Relaxed structures: amorphous Al0.5Sc0.5O0.91N0.39 on GaN

The learned potential PET-MAD made the insulator by melting and quenching. DFT then relaxed each cell, the stacks only partly.

A periodic stack with two interfaces, and hydrogen caps where the channel is cut (Al28Ga120H18N144O57Sc28), relaxed in r2SCAN:
395
Lattice="9.5674 5.5237 0 -9.5674 5.5237 0 0 0 46.5759" pbc="T T T"
Ga -6.425 5.461 0.005
Ga 9.529 5.51 0.005
Ga 1.55 8.302 0.017
Ga -3.197 5.504 0.06
Ga 3.156 5.557 0.086
Ga -4.778 8.271 0.152
Ga 1.568 2.774 0.365
N -0.034 1.832 0.638
N -4.807 4.574 0.629
N -1.589 4.587 0.614
N 7.918 4.586 0.552
N -6.404 7.328 0.643
N 6.349 7.346 0.57
N -0.049 7.384 0.586
N 1.532 4.619 0.674
N 4.765 4.595 0.702
N -3.181 7.348 0.672
N 3.145 7.418 0.69
N 1.54 10.127 0.672
Ga -0.014 7.372 2.547
Ga 6.372 7.361 2.544
Ga -1.612 10.113 2.533
Ga -0.03 1.829 2.618
Ga -4.782 4.592 2.582
Ga -1.587 4.599 2.561
Ga 1.581 4.631 2.634
Ga 4.792 4.612 2.617
Ga -6.366 7.349 2.64
Ga -3.169 7.364 2.598
Ga 3.186 7.385 2.608
Ga 1.585 10.121 2.602
N 0 0 3.237
N -4.784 2.762 3.237
N -1.595 2.762 3.237
N 1.595 2.762 3.237
N 4.784 2.762 3.237
N -6.378 5.524 3.237
N -3.189 5.524 3.237
N 0 5.524 3.237
N 3.189 5.524 3.237
N 6.378 5.524 3.237
N -1.595 8.286 3.237
N 1.595 8.286 3.237
Ga 0 0 5.194
Ga -4.784 2.762 5.194
Ga -1.595 2.762 5.194
Ga 1.595 2.762 5.194
Ga 4.784 2.762 5.194
Ga -6.378 5.524 5.194
Ga -3.189 5.524 5.194
Ga 0 5.524 5.194
Ga 3.189 5.524 5.194
Ga 6.378 5.524 5.194
Ga -1.595 8.286 5.194
Ga 1.595 8.286 5.194
N -3.189 1.841 5.835
N 0 1.841 5.835
N 3.189 1.841 5.835
N -7.973 4.603 5.835
N -4.784 4.603 5.835
N -1.595 4.603 5.835
N 1.595 4.603 5.835
N 4.784 4.603 5.835
N 7.973 4.603 5.835
N -3.189 7.365 5.835
N 0 7.365 5.835
N 3.189 7.365 5.835
Ga -3.189 1.841 7.792
Ga 0 1.841 7.792
Ga 3.189 1.841 7.792
Ga -7.973 4.603 7.792
Ga -4.784 4.603 7.792
Ga -1.595 4.603 7.792
Ga 1.595 4.603 7.792
Ga 4.784 4.603 7.792
Ga 7.973 4.603 7.792
Ga -3.189 7.365 7.792
Ga 0 7.365 7.792
Ga 3.189 7.365 7.792
N 0 0 8.432
N -4.784 2.762 8.432
N -1.595 2.762 8.432
N 1.595 2.762 8.432
N 4.784 2.762 8.432
N -6.378 5.524 8.432
N -3.189 5.524 8.432
N 0 5.524 8.432
N 3.189 5.524 8.432
N 6.378 5.524 8.432
N -1.595 8.286 8.432
N 1.595 8.286 8.432
Ga 0 0 10.389
Ga -4.784 2.762 10.389
Ga -1.595 2.762 10.389
Ga 1.595 2.762 10.389
Ga 4.784 2.762 10.389
Ga -6.378 5.524 10.389
Ga -3.189 5.524 10.389
Ga 0 5.524 10.389
Ga 3.189 5.524 10.389
Ga 6.378 5.524 10.389
Ga -1.595 8.286 10.389
Ga 1.595 8.286 10.389
N -3.189 1.841 11.029
N 0 1.841 11.029
N 3.189 1.841 11.029
N -7.973 4.603 11.029
N -4.784 4.603 11.029
N -1.595 4.603 11.029
N 1.595 4.603 11.029
N 4.784 4.603 11.029
N 7.973 4.603 11.029
N -3.189 7.365 11.029
N 0 7.365 11.029
N 3.189 7.365 11.029
H -3.189 1.841 12.049
H 0 1.841 12.049
H 3.189 1.841 12.049
H -7.973 4.603 12.049
H -1.595 4.603 12.049
H 4.784 4.603 12.049
H -3.189 7.365 12.049
H 0 7.365 12.049
H 3.189 7.365 12.049
H -3.189 1.841 16.009
H 0 1.841 16.009
H 3.189 1.841 16.009
H -7.973 4.603 16.009
H -1.595 4.603 16.009
H 4.784 4.603 16.009
H -3.189 7.365 16.009
H 0 7.365 16.009
H 3.189 7.365 16.009
N -3.189 1.841 17.029
N 0 1.841 17.029
N 3.189 1.841 17.029
N -7.973 4.603 17.029
N -4.784 4.603 17.029
N -1.595 4.603 17.029
N 1.595 4.603 17.029
N 4.784 4.603 17.029
N 7.973 4.603 17.029
N -3.189 7.365 17.029
N 0 7.365 17.029
N 3.189 7.365 17.029
Ga 0 0 17.669
Ga -4.784 2.762 17.669
Ga -1.595 2.762 17.669
Ga 1.595 2.762 17.669
Ga 4.784 2.762 17.669
Ga -6.378 5.524 17.669
Ga -3.189 5.524 17.669
Ga 0 5.524 17.669
Ga 3.189 5.524 17.669
Ga 6.378 5.524 17.669
Ga -1.595 8.286 17.669
Ga 1.595 8.286 17.669
N 0 0 19.626
N -4.784 2.762 19.626
N -1.595 2.762 19.626
N 1.595 2.762 19.626
N 4.784 2.762 19.626
N -6.378 5.524 19.626
N -3.189 5.524 19.626
N 0 5.524 19.626
N 3.189 5.524 19.626
N 6.378 5.524 19.626
N -1.595 8.286 19.626
N 1.595 8.286 19.626
Ga -3.189 1.841 20.266
Ga 0 1.841 20.266
Ga 3.189 1.841 20.266
Ga -7.973 4.603 20.266
Ga -4.784 4.603 20.266
Ga -1.595 4.603 20.266
Ga 1.595 4.603 20.266
Ga 4.784 4.603 20.266
Ga 7.973 4.603 20.266
Ga -3.189 7.365 20.266
Ga 0 7.365 20.266
Ga 3.189 7.365 20.266
N -3.189 1.841 22.223
N 0 1.841 22.223
N 3.189 1.841 22.223
N -7.973 4.603 22.223
N -4.784 4.603 22.223
N -1.595 4.603 22.223
N 1.595 4.603 22.223
N 4.784 4.603 22.223
N 7.973 4.603 22.223
N -3.189 7.365 22.223
N 0 7.365 22.223
N 3.189 7.365 22.223
Ga 0 0 22.863
Ga -4.784 2.762 22.863
Ga -1.595 2.762 22.863
Ga 1.595 2.762 22.863
Ga 4.784 2.762 22.863
Ga -6.378 5.524 22.863
Ga -3.189 5.524 22.863
Ga 0 5.524 22.863
Ga 3.189 5.524 22.863
Ga 6.378 5.524 22.863
Ga -1.595 8.286 22.863
Ga 1.595 8.286 22.863
N 0 0 24.82
N -4.784 2.762 24.82
N -1.595 2.762 24.82
N 1.595 2.762 24.82
N 4.784 2.762 24.82
N -6.378 5.524 24.82
N -3.189 5.524 24.82
N 0 5.524 24.82
N 3.189 5.524 24.82
N 6.378 5.524 24.82
N -1.595 8.286 24.82
N 1.595 8.286 24.82
Ga -3.185 1.843 25.441
Ga 0 1.842 25.439
Ga 1.592 4.594 25.44
Ga 3.194 1.845 25.477
Ga -7.963 4.608 25.46
Ga -4.764 4.629 25.496
Ga -1.599 4.615 25.491
Ga 4.793 4.595 25.457
Ga -3.179 7.355 25.533
Ga 0.005 7.374 25.471
Ga 3.181 7.365 25.455
Ga -1.596 10.117 25.483
N -0.003 1.831 27.361
N -3.181 1.859 27.378
N 3.226 1.87 27.423
N -7.935 4.627 27.392
N -1.543 4.643 27.446
N 1.62 4.568 27.363
N 4.833 4.595 27.41
N -4.694 4.66 27.448
N 0.055 7.39 27.413
N 3.192 7.353 27.422
N -3.144 7.358 27.521
N -1.593 10.112 27.452
Ga -4.781 2.804 27.925
Ga -1.567 2.79 28.02
Ga -9.546 5.529 27.978
Ga 0.087 5.546 27.987
Ga 3.21 5.486 27.982
Ga 6.398 5.552 28.02
Ga 1.586 2.719 28.052
Ga -6.331 5.557 28.109
Ga -4.749 8.289 28.076
Ga 1.63 8.319 28.067
Ga -1.531 8.269 28.198
Ga -3.083 5.538 28.337
O -4.843 2.833 29.806
O 3.155 5.037 29.767
N -1.692 2.623 29.898
O 9.491 5.546 29.865
O 0.492 5.63 29.859
O 6.097 5.831 29.9
O 1.727 8.699 29.933
N 1.408 2.641 29.955
N -6.223 5.554 29.97
O -4.724 8.301 30.029
N -1.227 8.161 30.081
N -2.578 5.624 30.257
Al -3.384 1.989 30.421
Al -0.149 1.732 30.543
Al 1.669 4.398 30.48
Al -6.21 3.822 30.571
Al 0.125 9.387 30.586
Al -0.845 6.341 30.837
Sc -6.355 7.249 30.87
Sc 4.765 4.858 31.026
Al -2.055 4.029 31.1
Sc -3.117 7.581 31.159
O -0.65 4.716 31.946
O -3.128 2.824 31.996
O 2.34 3.984 32.136
N 4.071 6.268 32.264
N -0.209 1.765 32.403
O 6.148 3.707 32.415
N -5.975 3.805 32.367
N 0.303 9.674 32.363
O -1.321 7.152 32.489
O -4.936 6.889 32.593
Al 2.865 5.346 33.228
Al -9.021 5.801 33.167
Sc 4.812 7.849 33.214
Sc 0.434 3.574 33.323
Al -5.484 5.319 33.305
Sc 1.914 9.056 33.528
Sc -1.353 9.229 33.601
Al -1.645 1.631 33.801
O 1.199 5.715 33.78
Sc 4.995 3.036 33.931
N -7.264 5.656 33.932
Al -0.386 6.537 33.887
O 6.243 6.845 34.347
O -1.379 3.304 34.353
O -4.232 4.586 34.476
N 8.779 5.597 34.464
O 3.873 4.65 34.559
N 0.07 8.073 34.839
O 1.515 2.887 34.914
O 3.207 8.154 35.006
Al -2.494 4.464 35.069
O -1.58 5.95 35.075
Al 2.228 1.326 35.305
N -3.115 8.937 35.362
Sc 5.955 5.577 35.844
O -5.704 7.566 35.778
Sc 1.646 7.395 36.071
Sc 2.738 3.997 36.204
Sc -4.912 3.597 36.317
Al 9.158 5.46 36.251
Sc -1.532 7.653 36.432
O -2.932 3.831 36.649
O 1.668 5.543 36.724
O -8.299 6.107 36.653
Al -4.309 8.329 36.711
O 7.678 6.275 36.809
O 5.095 7.231 37.089
O -0.532 9.481 37.186
N 4.494 4.266 37.549
O -3.347 7.091 37.457
O 1.876 8.314 37.836
Sc -2.435 2.259 37.891
O -0.629 6.547 37.949
O 1.98 3.105 37.983
N -5.461 4.838 37.975
Sc 0.343 4.762 38.06
Sc -7.17 6.302 38.371
Al -4.214 6.102 38.639
Al 0.45 9.163 38.605
O -0.86 3.202 38.666
Sc 4.636 6.127 38.712
Al 3.068 9.142 38.916
Al 3.391 3.433 39.08
O -5.473 7.277 39.24
O 6.504 6.329 39.374
N -7.849 4.708 39.571
O 3.736 7.782 39.787
O -0.821 8.738 39.777
O -2.969 5.816 39.895
Sc -1.001 6.708 39.937
O 0.525 5.146 40.017
O 3.841 4.869 40.128
O -0.151 0.837 40.399
Sc 0.18 2.833 40.353
Sc 7.757 5.197 40.442
O 2.183 2.908 40.519
Al -8.545 5.178 41.239
Al 3.442 7.658 41.521
Al 4.862 4.908 41.606
Al -3.075 5.634 41.646
O 6.514 4.293 41.72
Sc 1.898 4.792 41.772
O -1.382 6.223 42.05
Sc -6.185 7.455 41.968
O 4.866 6.652 42.096
O 0.147 3.524 42.359
O -6.144 3.675 42.362
N 2.044 6.771 42.392
O -3.099 4.005 42.488
O 7.845 6.424 42.5
N 0.163 9.503 42.483
N 3.71 3.917 42.608
N -7.809 6.263 42.581
N -4.367 6.54 42.556
Sc 0.07 7.466 43.257
Sc -0.076 1.649 43.351
Sc -3.233 1.916 43.409
Sc -1.706 10 43.421
Sc -1.298 4.51 43.573
Sc -4.962 4.675 43.569
Al -8.055 4.713 43.772
Al -3.456 7.266 44.045
Al 2.947 7.197 44.051
Al 4.397 4.444 44.23
N -1.831 8.173 44.429
N -1.534 2.704 44.571
O 6.092 5.383 44.565
O -0.105 5.713 44.633
O 4.6 8.168 44.617
O -9.501 5.491 44.727
O 1.625 8.345 44.686
O -6.555 5.183 44.776
O -3.29 5.606 44.797
O 4.874 2.814 44.88
N 3.197 5.608 44.861
Ga -1.647 8.256 46.345
Ga -1.622 2.761 46.437
Ga 6.308 5.501 46.479
Ga -0.03 5.558 46.471
Ga 4.737 8.253 46.522

A periodic stack with two interfaces, and hydrogen caps where the channel is cut (Al28Ga120H18N144O57Sc28), relaxed in r2SCAN:
395
Lattice="9.5674 5.5237 0 -9.5674 5.5237 0 0 0 46.7521" pbc="T T T"
Ga -1.584 2.73 0.034
Ga -6.358 5.436 0.027
Ga 0.052 5.477 0.041
Ga 6.388 5.49 0.001
Ga -4.74 8.224 0.033
Ga -1.603 8.253 0.029
N 0.048 1.819 0.596
N -1.564 4.58 0.631
N 4.788 4.567 0.621
N -6.338 7.287 0.641
N -0.001 7.317 0.63
N 3.165 7.356 0.61
N -1.565 10.106 0.612
N 1.588 10.086 0.627
N -4.759 4.539 0.659
N 1.631 4.568 0.665
N -3.158 7.31 0.689
N 6.399 7.328 0.672
Ga 0.009 1.837 2.567
Ga -4.779 4.595 2.592
Ga -1.593 4.604 2.587
Ga 1.601 4.6 2.599
Ga 4.783 4.6 2.58
Ga -6.373 7.353 2.589
Ga -3.184 7.356 2.607
Ga 0.003 7.361 2.581
Ga 3.181 7.37 2.567
Ga 6.378 7.363 2.6
Ga -1.589 10.128 2.575
Ga 1.59 10.12 2.574
N 0 0 3.237
N -4.784 2.762 3.237
N -1.595 2.762 3.237
N 1.595 2.762 3.237
N 4.784 2.762 3.237
N -6.378 5.524 3.237
N -3.189 5.524 3.237
N 0 5.524 3.237
N 3.189 5.524 3.237
N 6.378 5.524 3.237
N -1.595 8.286 3.237
N 1.595 8.286 3.237
Ga 0 0 5.194
Ga -4.784 2.762 5.194
Ga -1.595 2.762 5.194
Ga 1.595 2.762 5.194
Ga 4.784 2.762 5.194
Ga -6.378 5.524 5.194
Ga -3.189 5.524 5.194
Ga 0 5.524 5.194
Ga 3.189 5.524 5.194
Ga 6.378 5.524 5.194
Ga -1.595 8.286 5.194
Ga 1.595 8.286 5.194
N -3.189 1.841 5.835
N 0 1.841 5.835
N 3.189 1.841 5.835
N -7.973 4.603 5.835
N -4.784 4.603 5.835
N -1.595 4.603 5.835
N 1.595 4.603 5.835
N 4.784 4.603 5.835
N 7.973 4.603 5.835
N -3.189 7.365 5.835
N 0 7.365 5.835
N 3.189 7.365 5.835
Ga -3.189 1.841 7.792
Ga 0 1.841 7.792
Ga 3.189 1.841 7.792
Ga -7.973 4.603 7.792
Ga -4.784 4.603 7.792
Ga -1.595 4.603 7.792
Ga 1.595 4.603 7.792
Ga 4.784 4.603 7.792
Ga 7.973 4.603 7.792
Ga -3.189 7.365 7.792
Ga 0 7.365 7.792
Ga 3.189 7.365 7.792
N 0 0 8.432
N -4.784 2.762 8.432
N -1.595 2.762 8.432
N 1.595 2.762 8.432
N 4.784 2.762 8.432
N -6.378 5.524 8.432
N -3.189 5.524 8.432
N 0 5.524 8.432
N 3.189 5.524 8.432
N 6.378 5.524 8.432
N -1.595 8.286 8.432
N 1.595 8.286 8.432
Ga 0 0 10.389
Ga -4.784 2.762 10.389
Ga -1.595 2.762 10.389
Ga 1.595 2.762 10.389
Ga 4.784 2.762 10.389
Ga -6.378 5.524 10.389
Ga -3.189 5.524 10.389
Ga 0 5.524 10.389
Ga 3.189 5.524 10.389
Ga 6.378 5.524 10.389
Ga -1.595 8.286 10.389
Ga 1.595 8.286 10.389
N -3.189 1.841 11.029
N 0 1.841 11.029
N 3.189 1.841 11.029
N -7.973 4.603 11.029
N -4.784 4.603 11.029
N -1.595 4.603 11.029
N 1.595 4.603 11.029
N 4.784 4.603 11.029
N 7.973 4.603 11.029
N -3.189 7.365 11.029
N 0 7.365 11.029
N 3.189 7.365 11.029
H -3.189 1.841 12.049
H 0 1.841 12.049
H 3.189 1.841 12.049
H -7.973 4.603 12.049
H -1.595 4.603 12.049
H 4.784 4.603 12.049
H -3.189 7.365 12.049
H 0 7.365 12.049
H 3.189 7.365 12.049
H -3.189 1.841 16.009
H 0 1.841 16.009
H 3.189 1.841 16.009
H -7.973 4.603 16.009
H -1.595 4.603 16.009
H 4.784 4.603 16.009
H -3.189 7.365 16.009
H 0 7.365 16.009
H 3.189 7.365 16.009
N -3.189 1.841 17.029
N 0 1.841 17.029
N 3.189 1.841 17.029
N -7.973 4.603 17.029
N -4.784 4.603 17.029
N -1.595 4.603 17.029
N 1.595 4.603 17.029
N 4.784 4.603 17.029
N 7.973 4.603 17.029
N -3.189 7.365 17.029
N 0 7.365 17.029
N 3.189 7.365 17.029
Ga 0 0 17.669
Ga -4.784 2.762 17.669
Ga -1.595 2.762 17.669
Ga 1.595 2.762 17.669
Ga 4.784 2.762 17.669
Ga -6.378 5.524 17.669
Ga -3.189 5.524 17.669
Ga 0 5.524 17.669
Ga 3.189 5.524 17.669
Ga 6.378 5.524 17.669
Ga -1.595 8.286 17.669
Ga 1.595 8.286 17.669
N 0 0 19.626
N -4.784 2.762 19.626
N -1.595 2.762 19.626
N 1.595 2.762 19.626
N 4.784 2.762 19.626
N -6.378 5.524 19.626
N -3.189 5.524 19.626
N 0 5.524 19.626
N 3.189 5.524 19.626
N 6.378 5.524 19.626
N -1.595 8.286 19.626
N 1.595 8.286 19.626
Ga -3.189 1.841 20.266
Ga 0 1.841 20.266
Ga 3.189 1.841 20.266
Ga -7.973 4.603 20.266
Ga -4.784 4.603 20.266
Ga -1.595 4.603 20.266
Ga 1.595 4.603 20.266
Ga 4.784 4.603 20.266
Ga 7.973 4.603 20.266
Ga -3.189 7.365 20.266
Ga 0 7.365 20.266
Ga 3.189 7.365 20.266
N -3.189 1.841 22.223
N 0 1.841 22.223
N 3.189 1.841 22.223
N -7.973 4.603 22.223
N -4.784 4.603 22.223
N -1.595 4.603 22.223
N 1.595 4.603 22.223
N 4.784 4.603 22.223
N 7.973 4.603 22.223
N -3.189 7.365 22.223
N 0 7.365 22.223
N 3.189 7.365 22.223
Ga 0 0 22.863
Ga -4.784 2.762 22.863
Ga -1.595 2.762 22.863
Ga 1.595 2.762 22.863
Ga 4.784 2.762 22.863
Ga -6.378 5.524 22.863
Ga -3.189 5.524 22.863
Ga 0 5.524 22.863
Ga 3.189 5.524 22.863
Ga 6.378 5.524 22.863
Ga -1.595 8.286 22.863
Ga 1.595 8.286 22.863
N 0 0 24.82
N -4.784 2.762 24.82
N -1.595 2.762 24.82
N 1.595 2.762 24.82
N 4.784 2.762 24.82
N -6.378 5.524 24.82
N -3.189 5.524 24.82
N 0 5.524 24.82
N 3.189 5.524 24.82
N 6.378 5.524 24.82
N -1.595 8.286 24.82
N 1.595 8.286 24.82
Ga 0.004 1.844 25.45
Ga -1.584 4.624 25.421
Ga 7.971 4.614 25.435
Ga -3.193 7.38 25.44
Ga 3.176 1.835 25.465
Ga -4.791 4.602 25.453
Ga 1.594 4.607 25.506
Ga 4.774 4.612 25.456
Ga 0.008 7.366 25.509
Ga 3.181 7.374 25.515
Ga 6.361 7.37 25.455
Ga 1.61 10.115 25.482
N -1.579 4.695 27.343
N 3.128 1.843 27.391
N -3.241 1.879 27.403
N -0.032 1.865 27.403
N -7.938 4.595 27.44
N -4.778 4.639 27.395
N 4.754 4.66 27.405
N 7.967 4.674 27.377
N -3.213 7.438 27.386
N 1.592 4.636 27.502
N -0.01 7.397 27.491
N 3.156 7.409 27.507
Ga -1.629 2.834 27.891
Ga -3.192 5.589 27.893
Ga 4.708 2.793 28.015
Ga -9.541 5.532 27.961
Ga 6.363 5.564 27.998
Ga -1.615 8.368 28.013
Ga 1.549 2.768 28.133
Ga -6.349 5.55 28.11
Ga 3.184 5.574 28.101
Ga -4.802 2.833 28.156
Ga -0.017 5.547 28.179
Ga 1.551 8.317 28.254
O -1.9 3.209 29.642
O -9.293 5.367 29.825
O -3.223 5.684 29.839
O -1.733 8.653 29.824
N 4.528 2.916 29.864
O 6.205 5.568 29.89
N 1.469 2.616 30.027
N -4.88 3.003 30.069
N -0.146 5.47 30.122
N -6.229 5.589 30.077
O 3.356 5.729 30.155
N 1.55 8.321 30.262
Al -1.807 4.707 30.529
Al 3.134 1.909 30.609
Al 4.799 4.628 30.577
Al -7.806 4.698 30.731
Al -4.609 4.802 30.699
Al 3.253 7.569 30.821
Al 0.353 1.379 30.878
Sc -3.099 2.062 30.905
Sc -3.176 7.71 30.871
Al 0.137 7.077 31.118
O -1.327 1.256 31.208
Sc 7.991 4.805 31.162
Sc 1.326 4.364 31.305
N 5.528 3.893 32.098
N -2.76 4.105 32.051
N -8.179 5.891 32.123
O 1.376 6.24 32.207
O -4.369 6.624 32.246
N -1.412 7.309 32.157
O 2.912 2.74 32.303
O 5.4 6.654 32.382
O 3.32 8.151 32.525
O 0.251 3.111 32.657
Al -5.007 8.15 33.056
Al 1.546 1.866 33.214
N 7.884 4.931 33.208
Al 6.057 5.224 33.221
Sc -2.604 6.056 33.328
Al -1.419 3.444 33.377
Al 2.086 7.281 33.444
Sc -4.327 2.861 33.669
O -2.378 2.173 34.021
O 1.039 8.559 34.002
Sc -0.989 8.687 33.953
O -5.287 4.54 34.349
Sc -7.291 4.83 34.281
O -1.542 4.783 34.515
O 2.793 6.289 34.707
O 4.611 2.849 34.76
O -2.354 7.332 34.832
N 1.984 1.333 34.858
O 5.748 5.338 35.004
Sc 7.799 6.052 35.132
O 4.88 7.821 35.602
O 1.239 4.112 35.676
Al 4.345 6.171 35.697
N -1.21 9.702 35.907
Sc 2.952 2.883 35.985
Al 1.84 5.678 36.117
Sc -3.115 8.659 36.139
O -0.693 1.834 36.29
Sc -5.313 4.043 36.406
N -7.504 4.426 36.384
Sc -1.758 5.703 36.433
O 0.487 6.676 36.63
Sc 0.957 0.681 36.658
Al 0.163 3.309 36.911
Sc 0.364 8.731 36.883
N 3.432 5.46 37.13
O -3.665 5.01 37.289
O 4.795 2.965 37.493
O -2.32 7.34 37.495
N 1.678 2.381 37.603
N -0.883 4.476 37.895
O 3.749 8.845 38.128
Al 4.263 4.34 38.501
Sc -3.991 6.664 38.499
O -9.104 5.565 38.602
Sc 0.284 6.146 38.82
O 0.816 8.408 38.828
Sc -7.285 4.447 38.893
Sc 3.655 6.984 38.852
Sc -2.795 3.923 39.035
Al 2.454 2.157 39.223
O -6.068 6.231 39.318
Al -0.236 1.402 39.403
N 5.011 5.573 39.593
O 3.41 3.469 39.8
N -1.842 2.021 39.854
N 2.044 6.209 39.869
N -3.277 5.661 40.102
O -4.382 2.684 40.174
O 1.058 2.144 40.319
O -0.59 6.705 40.497
Al 6.128 6.67 40.491
O 2.674 9.252 40.736
Sc 1.09 7.881 40.872
Sc 3.26 5.043 41.206
Sc -5.305 5.925 41.448
Al -1.919 5.96 41.355
Al 4.083 8.464 41.522
Al -1.735 2.517 41.667
O -1.712 4.259 41.993
Al 1.289 2.274 42.094
O 3.507 6.964 42.19
N 6.538 6.87 42.34
N -6.994 6.58 42.528
O 0.386 8.911 42.54
O -0.344 1.927 42.568
O 1.784 3.976 42.554
O -5.021 4.243 42.591
O -4.183 7.088 42.615
O 4.419 4.428 42.76
O -1.512 6.668 43.016
Sc 3.803 2.645 43.507
Sc -7.971 4.851 43.694
Sc 4.832 6.212 43.671
Al -0.323 7.953 43.856
Sc -1.626 0.992 43.961
Sc -1.497 4.572 44.005
Al -3.111 7.115 44.09
Al -4.768 4.335 44.336
Al 1.781 4.573 44.269
O 0.08 0.051 44.803
N -3.253 5.353 44.819
O -1.564 2.777 44.932
O -6.315 5.031 44.948
O 0.231 5.255 44.872
O 3.087 5.591 44.89
O 6.403 5.663 44.935
O -1.743 8.112 44.926
O 4.826 8.188 44.897
O 1.107 8.374 44.869
O 2.126 2.988 44.962
O -4.458 7.976 44.998
Ga 1.678 2.725 46.737
Ga -3.186 5.478 46.736
Ga 3.202 5.515 46.742
Ga 4.802 8.209 46.746
Ga 1.559 8.255 46.653
Ga 0.035 11.018 46.69
